Relaxed point defects in CuSeSr2O3Sc (P4/nmm)

Each is one defect in a periodic cell, named by the atoms that it adds and removes. Nearby atoms may have rearranged, and its site needn't be the most stable one. Unless it was free, the lattice is the bulk crystal's, which may come from another functional.

O in place of one Sr atom (Cu16O49Sc16Se16Sr31, charge -4), relaxed in r2SCAN:
128
Lattice="8.1406 8.1406 0 -8.1406 8.1406 0 0 0 15.7146" pbc="T T T"
Cu 1.04 3.042 0.024
Cu -1.019 5.054 0.008
Cu 3.074 5.086 0.01
Cu -7.102 7.165 0.001
Cu 5.086 7.153 0.004
Cu -5.117 9.136 0.005
Cu -1.017 9.126 0.007
Cu 3.099 9.14 0.005
Cu 7.152 9.101 0.044
Cu 5.071 11.205 0.007
Cu -1.008 13.225 0.018
Cu 3.054 13.178 0.003
Se -3.048 5.102 1.509
Se 1.024 5.112 1.499
Se 5.108 5.109 1.507
Se -7.113 9.159 1.536
Se -3.046 9.178 1.467
Se 1.04 9.181 1.458
Se 5.092 9.171 1.514
Se 1.025 13.244 1.509
Sr 3.058 7.142 2.948
Sr -1.027 3.059 2.966
Sr -5.073 7.126 2.959
Sr -1.007 7.125 2.95
Sr -5.036 11.226 2.951
Sr -1.002 11.243 2.978
Sr 3.03 11.208 2.968
Sr -1.012 15.257 3.089
O 1.035 3.086 4.375
O -5.088 5.094 4.407
O 3.067 5.116 4.395
O -1.006 9.173 4.374
O -1.017 1.051 4.535
O -7.072 7.145 4.51
O -3.025 7.128 4.502
O 1.009 7.132 4.516
O 5.043 7.138 4.464
O -5.034 9.181 4.457
O 3.023 9.174 4.512
O -3.019 11.216 4.541
O 5.066 11.197 4.468
O -1.008 5.086 4.574
O 1.016 11.216 4.57
O -1.005 13.204 4.592
Sc -3.064 5.084 4.817
Sc 1.055 5.087 4.796
Sc -7.076 9.198 4.77
Sc -3.026 9.173 4.804
Sc 1.003 9.172 4.841
Sc 5.072 9.161 4.836
Sc 5.092 5.127 4.908
Sc 1.03 13.278 4.92
Sr 3.038 7.01 6.533
Sr -1.034 7.174 6.545
Sr 3.082 11.298 6.53
Sr -0.884 3.088 6.576
Sr 2.995 3.053 6.618
Sr -5.05 7.087 6.591
Sr -1.025 11.098 6.555
O 1.105 1.223 6.692
O 1.176 5.046 6.773
O -3.213 5.076 6.774
O 4.725 5.087 6.822
O -2.829 9.134 6.773
O 0.757 9.136 6.798
O 4.993 9.176 6.789
O 1.403 13.222 6.845
Sr 7.297 7.82 7.076
O -0.991 3.755 8.749
O -0.968 14.432 8.776
O -4.616 7.11 8.888
O 2.815 7.283 8.919
O 2.833 10.998 8.923
O -4.611 11.145 8.901
O -0.974 7.143 8.966
O -0.984 11.13 8.974
Sr -2.924 5.129 9.231
Sr 0.894 5.151 9.238
O 7.021 9.047 9.165
Sr -3.022 9.138 9.208
Sr 0.914 9.141 9.227
Sr 4.631 9.148 9.155
Sr -2.952 13.125 9.209
Sr 0.946 13.1 9.227
Sc -0.915 2.577 10.426
Sc 7.196 7.402 10.515
Sc -5.067 7.149 10.788
Sc -5.079 11.111 10.791
Sc 3.023 7.09 10.894
Sc 3.039 11.174 10.897
Sc -1.023 7.087 10.979
O 5.105 7.179 10.998
O 5.137 11.052 10.966
Sc -1.027 11.207 10.989
O 1.022 3.033 11.083
O 1.045 15.199 11.095
O -5.033 5.06 11.17
O 3.059 5.057 11.165
O -1.013 5.079 11.269
O 1.015 7.093 11.33
O -4.959 9.129 11.312
O -0.997 9.147 11.294
O 3.003 9.135 11.312
O 1.022 11.193 11.313
O -1.017 13.225 11.308
O -3.036 7.09 11.352
O -3.041 11.189 11.357
O 7.172 9.101 11.742
Sr 0.961 4.948 12.689
Sr -2.972 4.974 12.676
Sr 5.137 5.149 12.685
Sr -7.038 9.124 12.687
Sr 0.988 13.306 12.702
Sr -3.043 9.139 12.811
Sr 1.022 9.141 12.807
Sr 5.115 9.135 12.751
Se 3.072 11.185 14.247
Se -5.068 7.079 14.296
Se -0.996 7.092 14.28
Se 3.07 7.095 14.252
Se -5.083 11.191 14.297
Se -0.997 11.182 14.283
Se -1.007 15.231 14.333
Se -1.009 3.025 14.356
Cu -3.012 7.11 15.708
Cu 1.039 7.101 15.711
Cu -3.025 11.27 15.705
Cu 1.024 11.267 15.712

O in place of one Cu atom (Cu15O49Sc16Se16Sr32, charge -1), loosely relaxed in r2SCAN:
128
Lattice="8.1406 8.1406 0 -8.1406 8.1406 0 0 0 15.7146" pbc="T T T"
Cu -1.103 9.159 0.004
Se 0.94 1.018 0.842
Se -3.021 5.09 1.466
Se 1.028 5.088 1.47
Se -3.117 9.159 1.45
Se 0.985 9.158 1.459
Se 4.98 9.16 1.498
Se -3.021 13.229 1.466
Se 1.026 13.234 1.469
O -6.796 9.153 2.655
Sr -0.955 3.02 2.945
Sr -1.04 7.145 2.923
Sr 3.056 7.11 2.923
Sr -1.039 11.174 2.924
Sr 3.053 11.208 2.924
Sr -0.955 15.298 2.945
Sr -5.124 7.201 2.955
Sr -5.127 11.115 2.953
O -5.085 5.097 4.415
O 3.056 5.08 4.414
O 1.027 7.136 4.446
O -0.996 9.159 4.424
O 7.11 9.159 4.416
O 1.025 11.181 4.448
O -3.037 3.056 4.468
O -3.059 7.134 4.507
O 5.104 7.122 4.474
O 3.063 9.158 4.54
O -3.06 11.184 4.504
O 1.015 3.084 4.643
O -1.009 5.102 4.556
O -1.009 13.216 4.56
O 1.013 15.234 4.649
Sc 1.015 1.018 4.84
Sc -3.051 5.09 4.806
Sc 1.032 5.119 4.839
Sc 1.026 9.158 4.791
Sc 5.096 9.16 4.795
Sc -3.052 13.226 4.808
Sc 1.032 13.198 4.843
O -5.059 9.159 4.871
Sc -3.009 9.16 4.891
Sr -1.023 2.962 6.492
Sr 3.053 3.16 6.485
Sr -5.092 7.017 6.484
Sr 3.072 7.081 6.494
Sr -0.961 7.2 6.507
Sr 7.124 7.219 6.493
Sr -0.967 11.115 6.507
Sr 3.083 11.236 6.494
O 0.689 1.026 6.838
O -3.224 5.07 6.79
O 4.909 5.114 6.791
O 1.212 5.206 6.814
O -2.692 9.152 6.847
O 0.898 9.162 6.78
O 5.232 9.157 6.782
O 1.216 13.096 6.817
O -1.007 3.267 8.898
O -0.985 6.931 8.906
O -5.082 7.332 8.885
O 3.08 7.359 8.887
O -5.087 10.984 8.886
O 3.08 10.955 8.888
O -0.981 11.381 8.905
O -1.012 15.049 8.897
Sr -2.956 5.087 9.194
Sr 0.955 5.103 9.205
Sr -7.039 9.154 9.194
Sr -3.105 9.165 9.212
Sr 1.109 9.152 9.19
Sr 5.033 9.164 9.191
Sr -2.955 13.217 9.193
Sr 0.954 13.224 9.205
Sc -0.998 3.063 10.872
Sc -5.072 7.129 10.867
Sc -0.998 7.117 10.881
Sc 3.075 7.141 10.855
Sc -5.071 11.187 10.868
Sc -0.998 11.199 10.88
Sc 3.076 11.174 10.855
Sc -0.998 15.252 10.872
O -5.071 5.076 11.048
O 3.069 5.098 11.05
O -0.998 1.017 11.107
O -1.001 9.158 11.134
O -3.034 3.048 11.193
O 1.034 3.055 11.198
O -7.107 7.12 11.201
O -3.034 7.121 11.164
O 1.042 7.13 11.191
O 5.105 7.126 11.186
O -3.034 11.195 11.171
O 1.042 11.185 11.186
O -0.994 5.09 11.28
O -5.069 9.158 11.278
O 3.068 9.158 11.294
O -0.994 13.225 11.28
Sr -3.041 5.086 12.747
Sr 1.056 5.103 12.747
Sr 5.099 9.156 12.744
Sr -3.041 13.234 12.746
Sr 1.056 13.214 12.746
Sr -7.081 9.159 12.771
Sr -3.048 9.157 12.781
Sr 1.027 9.158 12.763
Se 3.116 3.119 14.146
Se -5.025 7.061 14.146
Se -1.01 3.045 14.22
Se -0.997 7.125 14.241
Se 3.074 7.122 14.244
Se 7.13 7.129 14.22
Se -0.998 11.192 14.241
Se 3.075 11.194 14.243
Cu 1.138 3.232 15.599
Cu 1.138 15.087 15.598
Cu -3.025 3.083 15.701
Cu -5.044 5.121 15.703
Cu -1.001 5.084 15.699
Cu 3.098 5.056 15.704
Cu 1.035 7.133 15.692
Cu 5.116 7.096 15.701
Cu -3.089 7.152 15.706
Cu 2.98 9.159 15.7
Cu 6.833 9.157 15.71
Cu -3.092 11.167 15.706
Cu 1.034 11.185 15.692
Cu -1.001 13.232 15.7

O in place of one Cu atom (Cu15O49Sc16Se16Sr32, charge -3), relaxed in r2SCAN:
128
Lattice="8.1406 8.1406 0 -8.1406 8.1406 0 0 0 15.7146" pbc="T T T"
Se 0.991 1.012 1.265
Se -3.021 9.158 1.275
Se -3.02 5.068 1.413
Se 0.98 5.107 1.419
Se 1.023 9.156 1.421
Se 5.081 9.158 1.424
Se -3.021 13.249 1.419
Se 0.982 13.204 1.418
Sr 3.05 3.055 2.815
Sr -5.09 7.12 2.817
Sr 3.049 7.127 2.867
Sr 3.05 11.189 2.869
Sr -0.907 2.977 2.952
Sr -1.132 7.196 2.953
Sr -1.131 11.12 2.953
Sr -0.907 15.338 2.952
O -5.089 9.157 3.879
O -0.979 1.016 4.425
O -3.033 3.039 4.377
O 3.05 5.145 4.368
O 0.992 7.135 4.38
O 5.107 7.136 4.375
O -1.063 9.158 4.425
O 3.049 9.158 4.432
O 0.991 11.18 4.381
O 3.049 13.169 4.371
O -1.019 5.085 4.524
O -1.02 13.233 4.524
O 1.09 3.053 4.663
O -7.048 7.12 4.661
O -3.128 7.119 4.664
Sc 0.979 9.158 4.707
Sc 5.121 9.158 4.704
O -3.128 11.197 4.664
Sc -3.062 5.05 4.794
Sc 1.024 5.123 4.796
Sc 5.078 5.126 4.793
Sc 1.021 13.191 4.796
Sc -6.8 9.156 5.105
Sc -3.373 9.158 5.1
O -5.088 9.161 6.417
Sr -1.077 2.933 6.455
Sr -0.96 7.244 6.456
Sr 3.051 7.199 6.455
Sr 7.067 7.242 6.456
Sr -0.964 11.076 6.456
Sr 3.052 11.114 6.456
Sr 3.055 3.437 6.559
Sr -5.093 6.742 6.559
O 1.02 9.16 6.716
O 5.084 9.155 6.713
O -3.255 4.891 6.773
O 1.213 5.284 6.775
O 4.893 5.292 6.772
O 1.208 13.026 6.774
O 0.319 1.016 6.918
O -2.356 9.158 6.918
O -1.023 3.308 8.872
O -1.017 6.855 8.868
O -5.095 7.154 8.928
O 3.052 7.38 8.871
O 3.053 10.935 8.87
O -5.092 11.165 8.929
O -1.023 11.465 8.869
O -1.028 15.014 8.874
Sr -6.928 9.155 9.045
Sr -3.266 9.162 9.04
Sr 1.079 9.155 9.139
Sr 5.025 9.162 9.137
Sr -2.962 5.058 9.168
Sr 0.924 5.113 9.168
Sr 0.918 13.213 9.168
Sr -2.964 13.259 9.167
Sc -1.001 3.059 10.835
Sc -1.041 7.118 10.829
Sc 3.049 7.153 10.836
Sc -1.044 11.201 10.83
Sc 3.049 11.166 10.835
Sc -1.001 15.262 10.837
Sc 3.05 3.083 10.904
Sc -5.092 7.095 10.904
O -1.011 1.02 11.079
O 3.049 5.13 11.117
O 1.008 7.14 11.135
O 5.089 7.14 11.135
O -1.03 9.16 11.065
O 1.007 11.18 11.128
O 5.089 11.179 11.135
O 3.049 13.189 11.114
O 1.016 3.072 11.196
O -3.057 7.105 11.195
O -5.091 9.16 11.203
O -3.058 11.214 11.2
O 1.015 15.246 11.2
O -1.021 5.089 11.255
O 3.048 9.16 11.294
O -1.022 13.231 11.255
Sr -3.062 5.071 12.732
Sr 1.018 5.104 12.733
Sr 5.079 5.106 12.734
Sr -7.108 9.16 12.747
Sr -3.074 9.158 12.741
Sr 0.993 9.16 12.713
Sr 5.103 9.16 12.717
Sr 1.017 13.212 12.733
Se -5.093 7.072 14.144
Se -1.01 7.116 14.15
Se -1.009 11.196 14.15
Se -1.035 3.058 14.152
Se 3.05 3.105 14.151
Se 3.046 7.126 14.217
Se 7.104 7.121 14.155
Se 3.046 11.196 14.22
Cu -3.018 3.018 15.65
Cu 1.052 3.078 15.619
Cu -7.089 7.09 15.617
Cu -3.096 7.097 15.618
Cu -3.093 11.219 15.619
Cu -5.089 5.121 15.688
Cu -1.018 5.084 15.656
Cu 3.052 5.07 15.687
Cu 5.121 7.148 15.66
Cu 0.965 7.156 15.656
Cu -1.003 9.159 15.655
Cu 3.057 9.157 15.665
Cu 7.098 9.162 15.66
Cu 0.967 11.153 15.656
Cu -1.019 13.228 15.656

O in place of one Cu atom (Cu15O49Sc16Se16Sr32, charge -2, atomic moments summing to 0.8 μB), relaxed in r2SCAN:
128
Lattice="8.1406 8.1406 0 -8.1406 8.1406 0 0 0 15.7146" pbc="T T T"
Cu 3.114 5.039 -0.001
Cu -1.093 9.158 0.004
Se 0.838 1.017 0.734
Se 1.03 5.082 1.45
Se -3.104 9.16 1.428
Se 1.031 13.235 1.449
Se -3.01 5.082 1.459
Se 0.983 9.158 1.467
Se 4.982 9.161 1.475
Se -3.008 13.242 1.459
Sr -0.878 2.967 2.939
Sr 3.066 7.111 2.912
Sr -5.138 7.188 2.921
Sr -1.061 7.158 2.942
Sr -5.135 11.134 2.92
Sr -1.06 11.161 2.942
Sr 3.065 11.208 2.912
Sr -0.88 15.35 2.939
O -6.491 9.161 2.965
O -1.004 1.018 4.429
O -3.013 3.055 4.435
O 3.059 5.106 4.413
O 1.028 7.146 4.41
O 5.128 7.123 4.439
O -1 9.159 4.44
O 1.028 11.171 4.412
O 3.059 13.212 4.413
O -1.004 5.124 4.543
O -3.091 7.149 4.529
O 3.075 9.159 4.496
O -3.091 11.169 4.529
O -1.004 13.193 4.546
O 1.02 3.109 4.761
Sc -3.043 5.085 4.797
Sc 1.035 5.136 4.848
Sc 1.036 9.158 4.765
Sc 5.115 9.16 4.761
Sc -3.044 13.232 4.798
Sc 1.034 13.182 4.849
O 1.02 15.209 4.757
Sc -7.054 9.158 4.92
Sc -3.023 9.158 5.012
O -5.029 9.16 5.371
Sr -1.04 2.941 6.497
Sr 3.047 3.247 6.501
Sr -5.098 6.931 6.501
Sr 3.09 7.122 6.492
Sr -0.896 7.2 6.519
Sr 7.108 7.237 6.497
Sr -0.899 11.113 6.519
Sr 3.095 11.194 6.492
O -3.224 5.014 6.782
O 4.916 5.166 6.782
O 1.209 5.315 6.822
O 0.98 9.16 6.765
O 5.157 9.158 6.76
O 1.209 13 6.822
O 0.504 1.022 6.93
O -2.477 9.156 6.913
O -1.018 3.305 8.904
O -0.98 6.902 8.898
O -5.087 7.328 8.885
O 3.085 7.385 8.879
O 3.085 10.931 8.88
O -5.098 10.986 8.885
O -0.974 11.411 8.898
O -1.021 15.012 8.904
Sr -2.941 5.086 9.176
Sr 0.936 5.106 9.195
Sr -7.046 9.154 9.192
Sr -3.122 9.161 9.189
Sr 1.125 9.158 9.174
Sr 5.039 9.161 9.171
Sr -2.943 13.226 9.176
Sr 0.936 13.216 9.194
Sc 3.069 7.14 10.837
Sc 3.07 11.174 10.838
Sc -1 3.065 10.876
Sc -5.082 7.131 10.866
Sc -1.005 7.118 10.863
Sc -5.082 11.185 10.865
Sc -1.005 11.197 10.862
Sc -1 15.25 10.875
O 3.059 5.1 11.028
O 3.06 13.215 11.025
O -1.007 1.017 11.087
O -3.04 7.127 11.144
O -1.005 9.158 11.113
O -3.04 11.189 11.144
O -3.045 3.047 11.165
O 1.028 3.054 11.2
O -7.112 7.12 11.201
O 1.036 7.133 11.171
O 5.096 7.125 11.162
O 1.036 11.182 11.171
O -1 5.097 11.274
O -5.081 9.158 11.282
O 3.06 9.157 11.285
O -1 13.218 11.273
Sr -3.055 5.087 12.721
Sr 1.048 5.101 12.734
Sr 5.085 5.087 12.722
Sr 1.023 9.158 12.747
Sr 5.088 9.157 12.726
Sr 1.048 13.213 12.733
Sr -7.09 9.157 12.837
Sr -3.061 9.157 12.772
Se -1.064 3.092 14.147
Se 3.115 3.127 14.123
Se -5.025 7.048 14.119
Se 7.076 7.083 14.147
Se -1.008 7.126 14.219
Se 3.049 7.116 14.238
Se -1.008 11.19 14.22
Se 3.051 11.199 14.238
Cu 1.115 3.223 15.528
Cu 1.115 15.094 15.527
Cu 6.762 9.158 15.615
Cu -3.044 3.067 15.696
Cu -5.027 5.139 15.713
Cu -0.993 5.077 15.698
Cu -3.102 7.144 15.709
Cu 5.094 7.116 15.693
Cu 0.994 7.157 15.711
Cu 2.944 9.158 15.684
Cu -3.103 11.176 15.709
Cu 0.996 11.16 15.709
Cu -0.991 13.238 15.698

O in place of one Sc atom (Cu16O49Sc15Se16Sr32, charge -3), relaxed in r2SCAN:
128
Lattice="8.1406 8.1406 0 -8.1406 8.1406 0 0 0 15.7146" pbc="T T T"
Cu -1.011 5.039 0.006
Cu 3.062 5.028 0.005
Cu -5.077 5.145 0.006
Cu -5.041 9.157 0.002
Cu 3.112 9.159 0.004
Cu -3.149 11.197 -0.001
Cu -1.014 13.278 0.006
Se -3.059 5.089 1.436
Se 1.031 5.058 1.436
Se 5.082 5.084 1.437
Se -7.108 9.155 1.372
Se -3.055 9.156 1.436
Se 1.03 9.155 1.375
Se 5.14 9.157 1.428
Se 1.032 13.255 1.433
Sr -1.033 7.104 2.906
Sr 3.069 7.11 2.92
Sr -1.032 11.211 2.904
Sr 3.072 11.207 2.921
Sr -0.888 2.91 3.101
Sr -5.168 7.227 3.086
Sr 7.254 7.266 3.098
Sr -5.172 11.084 3.091
O -0.984 9.158 4.324
O 3.016 9.159 4.34
O -1.014 5.086 4.363
O 5.068 7.14 4.446
O 1.015 7.151 4.391
O 1.015 11.166 4.39
O 5.069 11.177 4.449
O -1.015 13.231 4.361
O -3.011 7.097 4.515
O -3.013 11.218 4.515
O 1.039 3.174 4.572
O 3.068 5.144 4.569
O -4.939 9.156 4.562
O 3.069 13.172 4.573
O 1.04 15.141 4.562
O 7.008 9.157 4.737
Sc -3.022 5.056 4.826
Sc 1.003 5.131 4.813
Sc 5.118 5.12 4.818
Sc -2.985 9.157 4.838
Sc 1.002 9.159 4.756
Sc 1.004 13.186 4.811
Sc 5.036 9.158 4.857
Sr 2.873 2.929 6.363
Sr -0.849 2.964 6.419
Sr -5.289 7.269 6.362
Sr -0.851 15.345 6.42
Sr -1.073 7.057 6.504
Sr 3 7.193 6.483
Sr 3.007 11.121 6.483
Sr -1.076 11.261 6.505
O -2.765 5.008 6.783
O 0.858 5.212 6.805
O -2.74 9.16 6.802
O 1.144 9.163 6.759
O 4.7 9.154 6.828
O 0.853 13.11 6.803
O -2.777 13.309 6.778
O 0.951 1.003 6.976
O -5.834 9.176 7.656
O 3.105 3.555 8.849
O -5.041 6.626 8.847
O -1.132 2.851 8.914
O 3.006 7.024 8.927
O -0.986 7.29 8.915
O 6.999 7.322 8.916
O -0.986 11.029 8.917
O 3.001 11.292 8.926
Sr -3.133 4.996 9.114
Sr 5.013 5.178 9.113
Sr -2.994 9.161 9.126
Sr 1.091 5.158 9.163
Sr 0.915 9.155 9.157
Sr 5.074 9.163 9.17
Sr 1.086 13.166 9.161
Sr 0.758 1.013 9.37
Sc 3.036 3.105 10.758
Sc -5.107 7.072 10.757
Sc -1.075 3.054 10.884
Sc -1.054 7.127 10.877
Sc 3.011 7.124 10.912
Sc 7.066 7.122 10.887
Sc -1.055 11.191 10.88
Sc 3.012 11.194 10.912
O -5.113 9.159 10.969
O 0.989 3.049 11.131
O -1.052 5.086 11.14
O -1.053 13.232 11.144
O 0.988 15.269 11.135
O -3.091 7.122 11.167
O 0.978 7.129 11.234
O 5.043 7.128 11.229
O 3.011 9.159 11.192
O -3.091 11.197 11.174
O 0.978 11.189 11.231
O 5.044 11.191 11.229
O 3.005 5.103 11.32
O -1.062 9.159 11.269
O 7.088 9.159 11.325
O 3.006 13.215 11.318
Sr -3.098 5.101 12.748
Sr 0.979 5.074 12.75
Sr -7.12 9.159 12.739
Sr -3.122 9.158 12.698
Sr 5.042 5.077 12.751
Sr 0.969 9.159 12.781
Sr 5.047 9.158 12.78
Sr 0.979 13.241 12.751
Se 3.01 3.024 14.174
Se -1.045 3.06 14.185
Se -5.13 7.148 14.174
Se -1.079 7.108 14.212
Se 3.013 7.113 14.233
Se 7.093 7.115 14.184
Se -1.078 11.204 14.212
Se 3.015 11.2 14.232
Cu -0.999 1.019 15.674
Cu 0.982 3.057 15.685
Cu -3.148 7.116 15.713
Cu 0.933 7.075 15.7
Cu 5.06 7.114 15.709
Cu -1.023 9.157 15.702
Cu 0.937 11.233 15.698
Cu 5.062 11.197 15.708
Cu 0.978 15.254 15.681

O in place of one Sc atom (Cu16O49Sc15Se16Sr32, charge -5), loosely relaxed in r2SCAN:
128
Lattice="8.1406 8.1406 0 -8.1406 8.1406 0 0 0 15.7146" pbc="T T T"
Cu -3.026 3.095 0.001
Cu -1.032 5.019 0.007
Cu -5.086 5.136 0.005
Cu 5.101 7.155 0.006
Cu -1.089 9.12 0.003
Cu 3.064 9.089 -0.001
Cu 7.123 9.103 0.012
Se 1.036 1.053 1.392
Se -3.065 5.126 1.434
Se 1.013 5.107 1.395
Se 5.075 5.098 1.414
Se -3.103 9.191 1.443
Se 0.998 9.172 1.362
Se 5.091 9.194 1.423
Se 1.012 13.319 1.406
Sr -1.042 7.128 2.904
Sr 3.039 7.099 2.896
Sr -1.036 11.256 2.899
Sr 3.033 11.252 2.889
Sr -0.933 2.972 3.037
Sr 7.23 7.256 3.085
Sr -5.224 7.349 3.198
Sr -5.106 11.134 3.153
O -0.965 9.189 4.201
O 5.039 7.146 4.324
O 2.992 9.167 4.27
O 1.017 11.196 4.333
O 1.003 3.183 4.395
O -5.103 5.122 4.389
O -1.055 5.112 4.405
O 0.991 7.145 4.443
O -1.007 13.256 4.415
O 3.067 5.161 4.489
O -3.006 7.164 4.462
O 6.933 9.204 4.454
O 4.982 11.234 4.511
O -4.895 9.222 4.645
O -2.916 11.251 4.553
Sc 1.007 9.17 4.721
O 1.014 15.202 4.729
Sc -3.084 5.135 4.777
Sc 1.008 5.096 4.812
Sc 5.002 9.173 4.751
Sc 1.008 13.225 4.839
Sc 5.112 5.15 4.88
Sc -2.921 9.205 4.922
Sr -1.101 3.068 6.445
Sr 7.278 7.546 6.408
Sr 2.337 2.507 6.476
Sr -1.013 7.016 6.496
Sr 3.145 7.123 6.48
Sr 2.988 11.143 6.49
Sr -0.896 11.185 6.477
Sr -5.129 7.033 6.578
O 1.121 9.304 6.73
O 0.806 5.069 6.785
O -3.07 5.234 6.767
O 5.147 5.544 6.793
O -2.254 9.129 6.784
O 4.836 9.106 6.761
O 1.105 12.87 6.795
O 0.274 1.361 7.157
O -5.079 8.927 7.872
O -1.492 3.159 8.922
O 3.137 3.537 8.904
O -0.743 7.082 8.899
O 2.842 7.134 8.924
O 3.189 11.103 8.949
O -1.16 11.345 8.898
O -0.836 15.119 8.914
O -5.286 6.405 8.988
Sr -3.135 9.34 8.976
Sr 1.076 5.125 9.13
Sr 5.103 5.11 9.083
Sr 1.017 9.032 9.138
Sr 5.072 9.267 9.146
Sr -3.173 5 9.153
Sr -7.044 8.943 9.207
Sr 0.887 13.144 9.153
Sc -1.079 3.057 10.829
Sc 3.032 3.104 10.801
Sc -5.121 6.99 10.842
Sc -1.035 7.094 10.834
Sc 3.019 7.106 10.91
Sc -1.07 11.185 10.868
Sc 3.032 11.165 10.933
Sc -1.019 15.228 10.862
O 0.981 3.055 11.075
O -3.08 7.057 11.101
O 5.067 7.104 11.12
O -5.113 9.13 11.098
O -1.039 9.14 11.183
O 7.091 9.141 11.175
O -3.088 11.19 11.24
O 0.981 11.16 11.154
O -1.039 5.073 11.255
O 0.988 7.122 11.302
O 3.021 9.133 11.268
O -1.042 13.204 11.289
O 1.002 15.22 11.301
O 3.011 5.103 11.352
O 5.054 11.154 11.352
O 3.037 13.155 11.442
Sr -3.113 9.116 12.632
Sr 1.014 1.015 12.674
Sr -3.055 5.06 12.788
Sr 0.973 5.068 12.751
Sr 5.062 5.069 12.75
Sr 0.969 9.139 12.762
Sr 5.082 9.127 12.755
Sr 0.98 13.195 12.791
Se -1.016 3.007 14.207
Se -5.098 7.128 14.172
Se -1.081 7.107 14.215
Se 3.054 7.087 14.219
Se 7.093 7.111 14.195
Se -5.119 11.154 14.153
Se -1.073 11.154 14.214
Se 3.024 11.163 14.267
Cu 0.974 7.13 15.649
Cu -7.121 7.207 15.645
Cu 1.029 3.079 15.676
Cu 3.049 4.984 15.705
Cu -3.134 7.177 15.712
Cu -5.083 9.147 15.676
Cu -3.133 11.2 15.701
Cu 0.956 11.27 15.694
Cu -1.027 13.209 15.711

Se in place of one Sr atom (Cu16O48Sc16Se17Sr31, charge -2), loosely relaxed in r2SCAN:
128
Lattice="8.1406 8.1406 0 -8.1406 8.1406 0 0 0 15.7146" pbc="T T T"
Cu -0.982 1.018 0.005
Cu -5.091 5.093 0.022
Cu -1.018 5.052 -0.002
Cu 3.051 5.085 0.022
Cu 5.099 7.158 0
Cu -5.127 9.158 0.006
Cu -1.018 9.159 0.022
Cu 3.082 9.159 0.009
Cu 5.099 11.158 0.001
Se -3.048 9.157 1.444
Se 0.997 1.018 1.51
Se -3.04 5.065 1.499
Se 0.998 5.079 1.5
Se 5.102 5.111 1.497
Se 1.028 9.16 1.477
Se 5.107 9.158 1.513
Se 0.997 13.237 1.502
Sr 3.055 3.075 2.928
Sr -5.086 7.099 2.929
Sr -1.04 7.116 2.948
Sr 3.04 7.139 2.939
Sr -1.041 11.2 2.947
Sr 3.04 11.176 2.94
Sr -0.97 3.021 3.012
Sr -0.968 15.292 3.01
O -5.061 9.158 4.195
O 3.038 5.127 4.432
O 5.097 7.143 4.447
O -1.049 9.158 4.385
O 5.099 11.17 4.45
O 3.04 13.187 4.433
O 0.989 7.13 4.481
O 0.988 11.184 4.476
O -0.958 1.014 4.589
O 1.052 3.048 4.643
O -1.018 5.069 4.587
O -7.086 7.122 4.638
O -3.066 7.103 4.553
O 3.039 9.157 4.56
O -3.067 11.212 4.553
O -1.019 13.246 4.591
Sc -3.075 5.061 4.802
Sc 5.065 5.113 4.798
Sc -3.089 9.157 4.824
Sc 0.983 9.157 4.797
Sc 5.105 9.157 4.82
Sc 1.019 5.108 4.869
Sc -6.98 9.155 4.924
Sc 1.021 13.204 4.868
Sr 3.031 7.138 6.545
Sr -1.028 7.22 6.536
Sr -1.021 11.092 6.536
Sr 3.029 11.178 6.545
Sr -1.176 3.088 6.564
Sr 3.076 3.319 6.604
Sr -5.067 6.86 6.606
Sr 6.951 7.082 6.56
O -5.893 9.163 6.677
O -3.203 4.929 6.772
O 1.192 5.215 6.838
O 4.936 5.246 6.77
O -2.727 9.159 6.774
O 0.848 9.154 6.784
O 5.096 9.156 6.805
O 1.194 13.092 6.837
Se 0.816 0.979 7.852
O -1.233 3.432 8.904
O -4.675 7.007 8.914
O -1.004 7.001 8.939
O 2.994 7.342 8.939
O 3 10.977 8.938
O -4.683 11.311 8.913
O -1.002 11.324 8.937
O -1.245 14.904 8.906
Sr -3.213 9.159 9.127
Sr -3.049 5.117 9.238
Sr 0.859 5.103 9.233
Sr 1.022 9.161 9.232
Sr 4.953 9.155 9.236
Sr -3.052 13.202 9.237
Sr 0.858 13.224 9.229
Sc -1.026 3.042 10.817
Sc 3.022 3.03 10.818
Sc -5.116 7.15 10.818
Sc 7.112 7.141 10.82
Sc -1.069 7.12 10.927
Sc 3.02 7.13 10.917
Sc -1.068 11.201 10.926
Sc 3.021 11.191 10.915
O 0.995 3.141 11.222
O 3.03 5.096 11.191
O 5.055 7.131 11.239
O -1.034 9.161 11.199
O 7.015 9.161 11.184
O 5.057 11.189 11.236
O 3.03 13.225 11.191
O 0.995 15.178 11.218
O -1.044 5.088 11.307
O -3.077 7.114 11.335
O 0.983 7.13 11.253
O -5.031 9.16 11.265
O 3.017 9.16 11.335
O -3.077 11.208 11.33
O 0.983 11.192 11.251
O -1.045 13.233 11.302
Sr 0.993 1.018 12.551
Sr -3.082 5.08 12.764
Sr 0.998 5.076 12.768
Sr 5.061 5.098 12.766
Sr -3.086 9.161 12.782
Sr 0.985 9.161 12.792
Sr 5.079 9.16 12.77
Sr 0.998 13.244 12.767
Se -1.032 3.035 14.255
Se 3.016 3.055 14.287
Se -5.126 7.123 14.285
Se -1.032 7.117 14.278
Se 3.038 7.117 14.29
Se 7.111 7.142 14.255
Se -1.03 11.201 14.279
Se 3.04 11.202 14.29
Cu 0.982 3.032 15.708
Cu -3.08 7.081 15.711
Cu 0.989 7.102 15.709
Cu -3.077 11.237 15.711
Cu 0.991 11.217 15.711
Cu -1.019 13.267 15.713
Cu 0.983 15.285 15.709
